Relaxed point defects in Ba3Te2O9 (P63/mmc)

Each is one defect in a periodic cell, named by the atoms that it adds and removes. Nearby atoms may have rearranged, and its site needn't be the most stable one. Unless it was free, the lattice is the bulk crystal's, which may come from another functional.

K in place of one Ba atom (Ba17KO54Te12, charge +1), loosely relaxed in r2SCAN:
84
Lattice="8.8189 5.0916 0 0 10.1832 0 0 0 14.3589" pbc="T T T"
Ba 2.931 1.756 0.859
Ba 5.819 6.849 0.872
Ba 8.78 11.932 0.866
O 1.438 4.341 1.273
O 4.343 4.32 1.25
O 2.88 6.816 1.306
O 4.398 9.391 1.251
O 7.303 9.419 1.27
O 5.83 11.891 1.293
O 7.323 4.414 1.391
O 1.427 9.556 1.423
O 8.74 6.854 1.51
Te 2.906 5.131 2.104
Te 5.837 10.209 2.099
Te 8.76 5.171 2.276
O 2.917 3.636 3.491
O 4.175 5.817 3.55
O 5.845 8.724 3.502
O 1.663 5.811 3.588
Ba 2.92 8.472 3.582
Ba 8.786 8.591 3.567
O 4.571 10.886 3.551
O 7.08 10.922 3.557
Ba 5.81 13.535 3.578
O 8.802 13.804 3.564
O 1.13 0.786 3.946
O 7.495 5.772 3.9
Te 2.936 5.036 4.992
Te 5.836 10.156 4.99
Te 8.752 15.006 5.155
O 1.522 4.148 5.818
O 4.386 4.205 5.803
O 4.411 9.274 5.807
O 7.27 9.29 5.792
O 2.959 6.678 5.86
O 1.41 9.133 5.917
O 5.778 11.783 5.865
O 7.365 14.08 5.916
Ba 5.768 6.84 6.171
Ba 2.959 1.709 6.353
Ba 0.026 6.524 6.395
O 8.58 6.357 6.591
O 7.857 5.953 7.817
Ba 3.048 8.388 8.038
Ba 5.902 13.477 8.086
K 0.071 3.499 8.351
O 3.087 3.405 8.528
O 4.537 5.85 8.513
O 1.651 5.948 8.471
O 0.133 8.45 8.471
O 5.861 8.49 8.517
O 1.762 10.795 8.494
O 4.525 11.036 8.48
O 7.361 11.007 8.521
Te 3.038 5.075 9.33
Te 0.242 10.112 9.257
Te 5.921 10.159 9.329
O 0.102 1.461 10.542
O 7.553 4.511 10.461
O 3.013 6.566 10.747
Ba 0.025 6.75 10.745
Ba 3.01 1.746 10.766
O 1.738 4.399 10.763
O 4.251 4.387 10.846
Ba 5.848 6.866 10.791
O 1.265 9.412 10.827
O 4.627 9.499 10.784
O 7.142 9.451 10.811
O 5.923 11.65 10.774
Te 8.792 5.166 12.126
Te 2.945 5.143 12.217
Te 5.878 10.231 12.22
O 7.355 6.042 12.895
O 1.367 0.914 13.008
O 1.494 6.006 13.011
O 4.438 11.088 13.039
O 8.639 13.706 12.971
O 2.91 3.493 13.076
O 4.359 6.007 13.07
O 5.833 8.574 13.068
O 7.325 11.044 13.065
Ba 2.941 8.54 13.443
Ba 5.826 3.432 13.474
Ba 8.805 8.575 13.472

K in place of one Ba atom (Ba17KO54Te12, charge +3), loosely relaxed in r2SCAN:
84
Lattice="8.8189 5.0916 0 0 10.1832 0 0 0 14.3589" pbc="T T T"
Ba 5.89 6.783 0.843
Ba 2.915 1.753 0.889
Ba 0.049 6.807 0.868
O 1.535 4.311 1.212
O 0.014 1.69 1.26
O 4.404 4.293 1.31
O 7.364 4.306 1.319
O 2.965 6.794 1.303
O 1.447 9.382 1.342
O 4.448 9.363 1.303
O 7.357 9.353 1.263
O 5.927 11.872 1.328
Te 5.927 10.173 2.044
Te 2.94 5.117 2.112
Te 8.813 5.152 2.109
K 0.052 3.436 3.366
Ba 5.843 3.462 3.545
O 2.91 3.674 3.546
O 1.661 5.851 3.538
Ba 2.886 8.47 3.547
O 1.213 0.75 3.635
O 4.169 5.838 3.605
O 7.549 5.854 3.622
O 5.821 8.79 3.616
O 4.484 11.014 3.571
O 8.787 13.812 3.591
O 7.086 10.908 3.653
Te 5.653 10.309 4.859
Te 8.768 15.217 4.946
Te 2.855 5.096 4.983
O 4.272 4.233 5.86
O 1.411 4.298 5.868
O 7.334 4.326 5.876
O 2.861 6.753 5.854
O 8.062 7.881 5.851
O 4.508 9.322 5.9
O 1.379 9.461 5.909
O 5.96 11.773 5.923
O 0.068 1.705 6.088
Ba 5.674 6.682 6.308
Ba 0.048 6.812 6.341
Ba 2.899 1.793 6.381
Ba 5.888 3.404 8.164
Ba 2.923 8.511 8.156
O 5.896 8.536 8.418
O 7.337 10.974 8.411
Ba 0.025 3.408 8.485
O 2.934 3.443 8.518
O 1.509 5.947 8.525
O 4.385 5.921 8.509
O 7.391 5.92 8.476
O 0.004 8.517 8.493
O 1.457 11.003 8.504
O 4.443 11.037 8.459
Te 0.003 10.18 9.327
Te 5.881 10.19 9.276
Te 2.946 5.106 9.352
O 4.635 9.466 10.713
O 7.149 9.456 10.716
O 5.907 11.638 10.708
O 0.006 1.466 10.754
O 1.68 4.38 10.788
O 4.196 4.377 10.776
O 7.565 4.378 10.759
O 2.952 6.553 10.786
Ba 0.01 6.808 10.791
Ba 5.88 6.793 10.779
O 1.255 9.464 10.769
Ba 2.963 11.884 10.793
Te 0.007 0.015 12.211
Te 2.948 5.104 12.232
Te 5.898 10.191 12.167
O 1.452 0.839 13.04
O 7.382 5.939 13.027
O 1.512 5.954 13.048
O 5.885 8.534 13.008
O 4.466 11.029 13.009
O 7.33 11.017 13.014
O 2.951 3.438 13.051
O 4.394 5.929 13.055
O 0.001 8.54 13.052
Ba 0.011 3.407 13.439
Ba 2.951 8.511 13.446
Ba 5.888 3.406 13.451

K in place of one Ba atom (Ba17KO54Te12, charge +2, atomic moments summing to 0.9 μB), loosely relaxed in r2SCAN:
84
Lattice="8.8189 5.0916 0 0 10.1832 0 0 0 14.3589" pbc="T T T"
Ba 5.874 6.774 0.83
Ba 2.918 1.774 0.874
Ba 0.069 6.801 0.853
O 1.535 4.313 1.195
O 0.016 1.696 1.263
O 4.403 4.289 1.305
O 7.36 4.314 1.314
O 2.975 6.798 1.291
O 1.449 9.378 1.333
O 4.452 9.365 1.306
O 7.36 9.35 1.271
O 5.935 11.873 1.336
Te 5.931 10.174 2.046
Te 2.931 5.117 2.102
Te 8.816 5.151 2.092
K 0.068 3.44 3.362
Ba 5.815 3.478 3.544
O 2.905 3.666 3.536
O 1.656 5.852 3.525
Ba 2.888 8.441 3.542
O 1.209 0.723 3.636
O 4.16 5.831 3.603
O 7.547 5.835 3.628
O 5.816 8.795 3.624
O 4.473 11.017 3.573
O 8.779 13.782 3.576
O 7.077 10.913 3.669
Te 5.638 10.316 4.868
Te 8.765 15.171 4.926
Te 2.831 5.076 4.986
O 2.854 6.747 5.85
O 8.043 7.837 5.849
O 4.269 4.231 5.856
O 1.391 4.281 5.855
O 7.33 4.331 5.887
O 4.501 9.317 5.907
O 1.379 9.458 5.91
O 5.941 11.783 5.932
O 0.048 1.731 6.086
Ba 5.623 6.651 6.312
Ba 2.899 1.817 6.397
Ba 0.068 6.799 6.358
Ba 2.916 8.518 8.188
Ba 5.898 13.583 8.201
O 5.893 8.534 8.411
O 7.34 10.965 8.404
Ba 0.041 3.416 8.521
O 2.934 3.444 8.53
O 1.511 5.95 8.528
O 4.391 5.923 8.506
O 7.394 5.933 8.475
O 0 8.52 8.497
O 1.449 11.015 8.498
O 4.445 11.039 8.458
Te 0 0.003 9.326
Te 5.883 10.185 9.272
Te 2.952 5.114 9.353
O 4.641 9.467 10.717
O 7.157 9.453 10.712
O 5.92 11.638 10.701
O 0.013 1.474 10.756
O 1.686 4.385 10.789
O 4.201 4.378 10.779
O 7.568 4.385 10.765
O 2.961 6.556 10.78
Ba 0.016 6.822 10.797
Ba 5.881 6.796 10.778
O 1.262 9.472 10.767
Ba 2.969 11.885 10.799
Te 0.013 0.02 12.215
Te 2.957 5.111 12.24
Te 5.904 10.194 12.167
O 1.457 0.846 13.043
O 2.962 3.44 13.047
O 7.389 5.946 13.033
O 1.518 5.967 13.041
O 5.888 8.54 13.013
O 4.477 11.037 13.012
O 7.337 11.02 13.012
O 4.406 5.937 13.052
O 0.009 8.545 13.056
Ba 0.023 3.414 13.43
Ba 5.895 3.411 13.434
Ba 2.955 8.512 13.43

K in place of one Ba atom (Ba17KO54Te12, atomic moments summing to 0.8 μB), loosely relaxed in r2SCAN:
84
Lattice="8.8189 5.0916 0 0 10.1832 0 0 0 14.3589" pbc="T T T"
Ba 2.971 1.717 0.845
Ba 0.011 6.792 0.872
Ba 5.883 6.818 0.864
O 1.526 4.302 1.236
O 0.059 1.678 1.263
O 4.405 4.264 1.296
O 7.36 4.314 1.291
O 3.013 6.784 1.269
O 1.431 9.312 1.285
O 4.437 9.428 1.318
O 7.33 9.354 1.288
O 5.932 11.865 1.352
Te 0.014 0.016 2.088
Te 2.958 5.118 2.097
Te 5.913 10.188 2.161
Ba 0.043 3.411 3.474
O 2.916 3.665 3.535
O 1.686 5.867 3.489
O 1.273 10.871 3.541
Ba 5.852 3.428 3.575
O 4.196 5.83 3.576
O 7.596 5.875 3.552
Ba 2.942 8.498 3.555
O 5.863 8.726 3.551
O 4.657 10.946 3.627
O 7.193 10.894 3.603
O 8.77 13.822 3.568
Te 2.891 5.124 4.977
Te 8.788 15.251 4.953
Te 5.801 10.238 5.067
O 1.421 4.355 5.792
O 7.326 4.379 5.85
O 2.879 6.791 5.821
O 0.222 1.737 5.858
O 4.299 4.268 5.856
O 7.909 7.804 5.856
O 1.384 9.396 5.868
O 4.323 9.408 5.876
O 5.848 11.93 5.89
Ba 2.886 1.831 6.426
Ba 5.679 6.7 6.399
Ba 0.069 6.769 6.416
Ba 5.878 3.405 8.144
Ba 2.915 8.539 8.142
K 8.802 8.456 8.373
O 7.275 11.011 8.417
O 2.978 3.457 8.531
O 7.337 5.859 8.507
O 1.541 6.018 8.533
O 5.762 8.549 8.456
O 1.46 10.938 8.508
O 4.422 11.06 8.507
O 8.785 13.597 8.511
O 4.378 5.927 8.551
Te 8.801 5.089 9.333
Te 5.865 10.192 9.304
Te 2.925 5.11 9.365
O 7.112 9.458 10.743
O 5.899 11.649 10.747
O 0.004 1.443 10.776
Ba 2.922 1.72 10.769
O 1.677 4.397 10.803
O 4.193 4.376 10.81
O 7.553 4.362 10.802
O 2.959 6.563 10.819
Ba 0.001 6.785 10.77
Ba 5.887 6.803 10.761
O 1.242 9.436 10.785
O 4.602 9.495 10.778
Te 2.954 5.11 12.241
Te 0.002 10.181 12.219
Te 5.878 10.202 12.196
O 5.864 8.544 13.041
O 1.456 11.002 13.045
O 7.333 11.009 13.028
O 4.465 11.067 13.042
O 2.931 3.441 13.064
O 4.405 5.921 13.075
O 1.515 5.954 13.068
O 7.397 5.95 13.054
O 8.805 13.618 13.071
Ba 0.008 3.408 13.421
Ba 5.896 3.414 13.442
Ba 2.948 8.498 13.43

K in place of one Ba atom (Ba41KO126Te28, charge -1), loosely relaxed in r2SCAN:
196
Lattice="-2.9396 5.0916 14.3589 2.9396 15.2749 0 -11.7586 10.1832 0" pbc="T T T"
Ba -5.883 6.792 0.894
Ba 0 6.79 0.898
Ba -8.818 11.878 0.9
Ba -2.936 11.881 0.902
Ba -5.874 16.97 0.899
Ba -0.003 16.971 0.903
Ba -8.816 22.059 0.895
O -4.386 4.265 1.299
O -1.501 4.263 1.306
O -2.946 6.76 1.299
O -10.318 9.344 1.303
O 1.44 9.35 1.317
O -7.32 9.353 1.321
O -4.441 9.355 1.327
O -1.442 9.351 1.315
O -11.76 11.844 1.311
O 0 11.841 1.323
O -5.879 11.85 1.32
O -10.257 14.444 1.307
O -7.371 14.447 1.3
O -4.374 14.442 1.323
O -1.496 14.441 1.316
O 1.499 14.433 1.304
O -8.813 16.94 1.299
O -2.938 16.935 1.317
O -7.318 19.535 1.322
O -4.437 19.534 1.322
O -5.877 22.029 1.32
Te -2.944 5.097 2.134
Te -8.813 15.277 2.135
Te -8.82 25.451 2.137
Te -5.884 10.189 2.159
Te -0.001 10.176 2.157
Te -2.932 15.274 2.157
Te -5.877 20.366 2.155
O -2.955 3.65 3.573
O -4.211 5.826 3.57
O -1.698 5.828 3.574
Ba -8.815 8.488 3.597
Ba -2.941 8.491 3.599
O -5.885 8.74 3.602
O -0.002 8.724 3.592
O -10.502 10.889 3.577
O -7.142 10.916 3.594
O -4.628 10.915 3.601
O -1.258 10.901 3.598
Ba -11.758 13.578 3.606
Ba -5.873 13.578 3.599
Ba -0.002 13.572 3.599
O -8.802 13.833 3.575
O -2.931 13.824 3.598
O -10.059 16.01 3.575
O -7.547 16.009 3.57
O -4.187 16 3.599
O -1.674 16.002 3.592
O 1.682 15.981 3.578
Ba -8.821 18.67 3.595
Ba -2.938 18.665 3.595
O -5.878 18.915 3.597
O -10.504 21.083 3.6
O -7.135 21.093 3.597
O -4.621 21.092 3.597
O -8.819 23.99 3.574
Te -2.961 5.105 5.021
Te -5.897 10.199 5.047
Te -0.003 10.16 5.045
Te -8.795 15.287 5.022
Te -2.918 15.281 5.044
Te -5.879 20.367 5.039
Te -8.82 25.432 5.025
O -1.525 4.277 5.851
O -2.971 6.766 5.859
O -1.449 9.34 5.876
O -7.331 9.359 5.879
O -4.454 9.365 5.879
O -11.759 11.815 5.854
O -0.003 11.826 5.878
O -5.884 11.861 5.878
O -4.36 14.448 5.878
O -1.485 14.441 5.876
O -10.23 14.458 5.853
O -7.351 14.465 5.86
O -8.788 16.949 5.86
O -2.928 16.944 5.876
O -10.317 19.52 5.876
O -7.319 19.538 5.875
O -4.44 19.534 5.875
O -1.464 19.555 5.859
O -5.877 22.028 5.876
O -10.254 24.593 5.862
O -7.384 24.595 5.862
Ba -5.887 6.797 6.308
Ba -2.938 11.88 6.298
Ba -5.867 16.974 6.309
Ba -8.821 22.053 6.308
Ba -8.927 11.944 6.379
Ba -11.758 16.846 6.377
Ba 0.109 17.032 6.377
Ba -2.937 8.486 8.066
Ba -5.877 13.576 8.067
Ba 0 13.577 8.067
Ba -8.821 18.665 8.068
Ba -2.934 18.668 8.068
Ba -5.879 23.765 8.069
K -11.759 13.58 8.168
O -4.4 5.934 8.515
O -1.549 5.987 8.515
O -5.88 8.526 8.499
O -10.286 10.936 8.519
O -7.317 11.018 8.5
O -4.438 11.02 8.5
O -1.443 11.01 8.5
O -8.735 13.624 8.52
O -2.931 13.609 8.503
O -7.356 16.117 8.519
O -4.372 16.104 8.503
O -1.495 16.103 8.502
O -10.206 16.17 8.519
O -11.761 18.702 8.5
O -5.876 18.704 8.502
O -0.078 18.715 8.515
O -10.32 21.192 8.5
O -7.319 21.194 8.502
O -4.442 21.198 8.501
O -8.82 23.77 8.517
O -10.287 26.215 8.518
Te -2.952 5.099 9.343
Te -5.878 10.188 9.334
Te -8.803 15.282 9.347
Te -2.932 15.271 9.338
Te -11.761 20.362 9.335
Te -5.879 20.365 9.339
Te -8.818 25.441 9.346
O -2.96 6.553 10.8
O -7.135 9.462 10.779
O -4.623 9.462 10.779
O -1.259 9.455 10.78
O -5.877 11.638 10.779
Ba -8.831 11.887 10.774
Ba -2.938 11.88 10.778
O -4.189 14.547 10.782
O -1.676 14.545 10.783
O -13.459 14.56 10.788
O -10.054 14.56 10.792
O -7.541 14.561 10.806
O -8.797 16.736 10.806
O -2.932 16.723 10.783
Ba -11.758 16.956 10.773
Ba -5.871 16.974 10.784
Ba 0.015 16.978 10.773
O -10.504 19.637 10.779
O -7.134 19.637 10.783
O -4.62 19.64 10.782
O -1.275 19.653 10.8
O -11.76 21.812 10.779
O -5.88 21.816 10.783
Ba -8.818 22.055 10.783
Ba -2.946 22.066 10.781
O -10.075 24.709 10.803
O -7.562 24.707 10.804
O -8.817 26.886 10.791
Te -2.95 5.097 12.228
Te -5.881 10.188 12.221
Te -8.807 15.281 12.233
Te -2.931 15.273 12.224
Te -11.76 20.361 12.222
Te -5.877 20.364 12.223
Te -8.818 25.444 12.23
O -5.881 8.524 13.056
O -7.322 11.019 13.054
O -4.44 11.019 13.055
O -8.814 13.616 13.069
O -2.934 13.61 13.059
O -13.263 16.106 13.064
O -10.254 16.107 13.068
O -7.37 16.11 13.082
O -4.372 16.104 13.059
O -1.492 16.104 13.061
O -11.759 18.699 13.057
O -5.874 18.702 13.061
O -0.003 18.706 13.062
O -13.2 21.195 13.055
O -10.319 21.194 13.055
O -7.318 21.193 13.06
O -4.439 21.198 13.06
O -1.447 21.201 13.076
O -8.818 23.786 13.08
O -10.256 26.283 13.067
O -7.38 26.282 13.068
Ba -2.941 8.485 13.474
Ba -11.757 13.577 13.475
Ba -5.878 13.581 13.475
Ba -8.817 18.666 13.477
Ba -2.937 18.667 13.477
Ba -11.755 23.759 13.475
Ba -5.88 23.761 13.475

N in place of one O atom (Ba18NO53Te12, charge +1), loosely relaxed in r2SCAN:
84
Lattice="8.8189 5.0916 0 0 10.1832 0 0 0 14.3589" pbc="T T T"
N 8.576 6.46 0.617
Ba 0.013 6.684 0.902
Ba 2.933 11.825 0.877
Ba 5.763 6.801 1.072
O 1.486 4.137 1.318
O 4.352 4.191 1.344
O 2.916 6.663 1.288
O 1.412 9.129 1.286
O 4.426 9.267 1.335
O 7.293 9.313 1.338
O 5.79 11.784 1.291
O 7.344 14.1 1.287
Te 8.745 15.115 1.972
Te 2.901 5.021 2.153
Te 5.848 10.153 2.155
O 1.131 0.81 3.283
O 7.476 5.789 3.379
Ba 5.824 3.364 3.581
O 2.901 3.628 3.649
O 1.634 5.793 3.554
O 4.148 5.815 3.586
Ba 2.888 8.483 3.574
Ba 8.771 8.543 3.595
O 5.856 8.719 3.628
O 4.571 10.876 3.588
O 7.082 10.92 3.591
O 8.799 13.834 3.577
Te 8.749 5.16 4.889
Te 2.892 5.123 5.039
Te 5.828 10.203 5.044
O 8.732 6.829 5.708
O 7.342 4.362 5.808
O 2.857 6.806 5.838
O 1.418 9.537 5.755
O 1.437 4.322 5.878
O 4.337 4.325 5.893
O 4.398 9.369 5.89
O 7.293 9.417 5.879
O 5.81 11.879 5.857
Ba 2.899 1.743 6.288
Ba 5.833 6.829 6.275
Ba 8.767 11.941 6.28
Ba 5.83 3.432 8.024
Ba 2.917 8.544 8.035
Ba 8.794 8.554 8.032
O 2.891 3.49 8.449
O 1.365 0.907 8.548
O 1.487 6.017 8.511
O 4.35 5.995 8.465
O 5.821 8.569 8.459
O 7.315 11.047 8.454
O 4.432 11.083 8.493
O 7.355 6.058 8.641
O 8.636 13.711 8.582
Te 2.926 5.139 9.306
Te 5.877 10.226 9.301
Te 8.778 5.172 9.43
O 4.22 4.379 10.696
Ba 5.828 6.856 10.729
O 1.248 9.443 10.745
O 7.152 9.456 10.712
O 1.704 4.404 10.764
O 2.987 6.565 10.794
Ba 0.012 6.798 10.764
O 4.634 9.492 10.758
O 5.925 11.648 10.761
Ba 3.002 11.914 10.755
O 0.079 1.496 11.007
O 7.544 4.519 11.058
Te 3.021 5.084 12.194
Te 5.918 10.17 12.191
Te 0.214 10.131 12.322
O 2.996 3.409 13.003
O 4.51 5.846 13.028
O 5.941 8.494 13.007
O 1.773 10.812 13.041
O 7.387 10.976 13.013
O 1.598 5.908 13.064
O 0.132 8.442 13.073
O 4.531 11.03 13.059
Ba 0.058 3.541 13.328
Ba 3.035 8.387 13.504
Ba 5.879 13.491 13.495
O 7.89 6.003 13.806

N in place of one O atom (Ba18NO53Te12, atomic moments summing to 0.7 μB), loosely relaxed in r2SCAN:
84
Lattice="8.8189 5.0916 0 0 10.1832 0 0 0 14.3589" pbc="T T T"
Ba 2.939 1.708 0.886
Ba 0.001 6.788 0.878
Ba 5.874 6.788 0.876
O 1.487 4.276 1.288
O 4.393 4.271 1.296
O 7.384 4.263 1.306
O 2.953 6.767 1.304
O 8.818 6.761 1.306
O 1.441 9.354 1.308
O 4.431 9.364 1.305
O 7.311 9.352 1.307
O 5.881 11.853 1.309
Te 0.002 0.006 2.14
Te 2.939 5.101 2.126
Te 5.873 10.189 2.139
O 1.256 0.728 3.582
N 2.94 3.598 3.589
O 1.67 5.816 3.579
O 4.211 5.807 3.596
O 7.564 5.823 3.585
Ba 2.936 8.487 3.588
Ba 8.76 8.488 3.583
O 5.873 8.735 3.584
O 4.623 10.913 3.586
O 7.133 10.91 3.586
Ba 5.934 13.579 3.586
O 8.816 13.829 3.588
Te 0.003 0.008 5.031
Te 2.937 5.102 5.05
Te 5.872 10.189 5.031
O 0 1.673 5.86
O 1.477 4.281 5.879
O 4.384 4.269 5.889
O 7.38 4.272 5.867
O 2.934 6.77 5.869
O 1.442 9.36 5.864
O 4.431 9.361 5.866
O 7.31 9.353 5.863
O 5.88 11.853 5.863
Ba 2.939 1.709 6.288
Ba 0.004 6.788 6.294
Ba 5.869 6.788 6.292
Ba 5.876 3.4 8.067
Ba 2.937 8.5 8.065
Ba 8.815 8.49 8.064
O 1.436 0.838 8.485
O 2.93 3.436 8.489
O 1.496 5.934 8.492
O 4.375 5.931 8.487
O 7.376 5.931 8.487
O 5.875 8.527 8.485
O 4.438 11.024 8.488
O 7.318 11.02 8.484
O 8.816 13.619 8.485
Te 2.936 5.099 9.322
Te 8.816 5.098 9.32
Te 5.878 10.189 9.32
Ba 2.937 1.705 10.766
O 1.68 4.375 10.77
O 4.193 4.373 10.763
O 7.561 4.371 10.763
O 2.94 6.55 10.767
O 8.817 6.548 10.765
Ba 5.876 6.796 10.764
O 1.255 9.465 10.763
O 4.621 9.465 10.764
O 7.134 9.463 10.764
O 5.881 11.64 10.764
Ba 8.817 11.888 10.765
Te 2.939 5.099 12.21
Te 8.817 5.096 12.207
Te 5.879 10.188 12.208
O 1.436 0.837 13.044
O 2.939 3.436 13.044
O 1.501 5.935 13.045
O 4.38 5.929 13.042
O 7.376 5.927 13.041
O -0.001 8.526 13.043
O 5.875 8.526 13.043
O 4.44 11.023 13.041
O 7.32 11.017 13.044
Ba 5.878 3.398 13.467
Ba 2.938 8.5 13.465
Ba 8.817 8.488 13.465

N in place of one O atom (Ba18NO53Te12, charge +3), loosely relaxed in r2SCAN:
84
Lattice="8.8189 5.0916 0 0 10.1832 0 0 0 14.3589" pbc="T T T"
N 0.021 1.303 0.475
Ba 8.816 11.654 0.781
O 1.419 9.16 1.227
O 7.384 14.289 1.223
O 1.472 4.109 1.343
O 2.882 6.645 1.306
Ba 5.618 6.751 1.33
O 7.349 9.206 1.349
O 5.933 11.74 1.312
O 4.354 4.177 1.367
O 4.465 9.269 1.368
Ba 3.2 11.848 1.352
Te 2.875 4.996 2.173
Te 0 9.868 2.155
Te 5.942 10.087 2.175
O 7.589 5.781 3.347
O 1.237 10.869 3.335
O 2.925 3.575 3.645
O 1.668 5.765 3.599
O 4.179 5.772 3.582
Ba 2.968 8.423 3.642
O 5.893 8.67 3.648
O 4.639 10.863 3.587
O 7.148 10.86 3.603
Ba 5.852 13.518 3.645
O 8.815 13.729 3.64
Ba -0.001 3.455 3.662
Te 0 0.037 5.003
Te 2.938 5.088 5.058
Te 5.88 10.181 5.063
O 0.004 1.722 5.733
O 7.356 4.351 5.803
O 2.932 6.771 5.849
O 1.468 9.443 5.794
O 1.488 4.29 5.899
O 4.39 4.275 5.88
O 4.429 9.367 5.885
O 7.333 9.381 5.899
O 5.886 11.864 5.853
Ba 2.982 1.746 6.301
Ba -0.001 6.788 6.296
Ba 5.838 6.838 6.299
Ba 5.866 3.436 8.056
Ba 0 3.475 8.061
Ba 2.954 8.527 8.053
O 1.47 0.87 8.437
O 2.937 3.486 8.43
O 4.367 5.996 8.444
O 7.357 5.975 8.434
O 5.876 8.58 8.429
O 1.501 6 8.472
O 4.454 11.097 8.45
O 7.321 11.086 8.472
O 8.816 13.716 8.576
Te 0 0.153 9.289
Te 2.941 5.139 9.276
Te 5.877 10.232 9.277
Ba 2.989 1.757 10.639
Ba 5.827 6.85 10.635
O 0.002 1.556 10.662
O 1.696 4.395 10.708
O 4.228 4.383 10.675
Ba 0 6.789 10.679
O 4.59 9.476 10.675
O 7.121 9.48 10.709
O 2.982 6.558 10.764
O 5.844 11.646 10.768
O 7.502 4.441 10.852
O 1.3 9.528 10.865
Te 3.035 5.08 12.16
Te 5.787 10.165 12.163
Te 8.804 15.072 12.19
Ba 0.007 3.66 12.822
O 2.975 3.393 12.944
O 5.839 8.477 12.944
O 1.588 5.901 13.008
O 4.497 5.852 13.029
O 4.325 10.943 13.027
O 7.235 10.981 13.013
O 8.799 13.404 12.996
Ba 3.076 8.32 13.496
Ba 5.735 13.399 13.493
O 1.077 1.49 14.188
O 7.777 6.621 14.216

N in place of one O atom (Ba18NO53Te12, charge +2, atomic moments summing to 0.8 μB), loosely relaxed in r2SCAN:
84
Lattice="8.8189 5.0916 0 0 10.1832 0 0 0 14.3589" pbc="T T T"
N 0.031 1.387 0.572
Ba 8.815 11.673 0.809
O 1.439 9.086 1.243
O 7.367 14.209 1.235
O 1.477 4.139 1.342
O 2.902 6.655 1.31
Ba 5.65 6.768 1.314
O 7.34 9.233 1.348
O 5.912 11.748 1.315
Ba 3.163 11.865 1.335
O 4.359 4.184 1.368
O 4.457 9.278 1.368
Te 0.001 9.911 2.062
Te 2.887 5.01 2.172
Te 5.929 10.1 2.176
O 7.582 5.794 3.344
O 1.247 10.874 3.344
O 2.925 3.583 3.64
O 1.671 5.773 3.601
O 4.181 5.775 3.59
Ba 2.946 8.432 3.626
Ba 8.818 8.525 3.63
O 5.888 8.676 3.644
O 4.635 10.868 3.595
O 7.145 10.866 3.604
Ba 5.872 13.528 3.627
O 8.811 13.757 3.58
Te 0.001 0.032 4.93
Te 2.937 5.088 5.058
Te 5.881 10.181 5.061
O 0.008 1.704 5.711
O 7.371 4.34 5.772
O 1.447 9.422 5.769
O 1.485 4.286 5.892
O 4.386 4.27 5.88
O 2.932 6.769 5.85
O 4.432 9.367 5.886
O 7.334 9.374 5.89
O 5.89 11.862 5.854
Ba 2.959 1.734 6.291
Ba 0 6.806 6.29
Ba 5.86 6.826 6.287
Ba 5.876 3.439 8.043
Ba 2.944 8.529 8.041
Ba 0 3.458 8.066
O 2.931 3.484 8.431
O 7.352 5.94 8.429
O 4.365 5.996 8.439
O 5.886 8.578 8.428
O 1.474 11.024 8.438
O 4.456 11.095 8.445
O 1.498 5.993 8.469
O 7.322 11.084 8.469
O 0.008 8.618 8.605
Te 2.942 5.139 9.276
Te 8.818 5.244 9.321
Te 5.877 10.231 9.277
Ba 2.975 1.755 10.649
O 8.815 6.7 10.61
Ba 5.842 6.849 10.641
O 1.699 4.398 10.716
O 4.227 4.389 10.67
Ba 0 6.782 10.697
O 4.592 9.478 10.669
O 7.121 9.486 10.716
O 2.98 6.562 10.757
O 5.845 11.65 10.762
O 7.507 4.448 10.859
O 1.297 9.55 10.898
Te 3.029 5.085 12.161
Te 5.795 10.168 12.161
Te 8.792 15.069 12.246
O 2.987 3.401 12.948
Ba 0.011 3.602 12.942
O 5.83 8.484 12.946
O 1.588 5.906 13.016
O 4.494 5.861 13.02
O 4.33 10.95 13.018
O 7.235 10.983 13.021
O 8.799 13.382 13.007
Ba 3.062 8.341 13.509
Ba 5.741 13.413 13.51
O 1.115 1.411 14.187
O 7.746 6.56 14.231
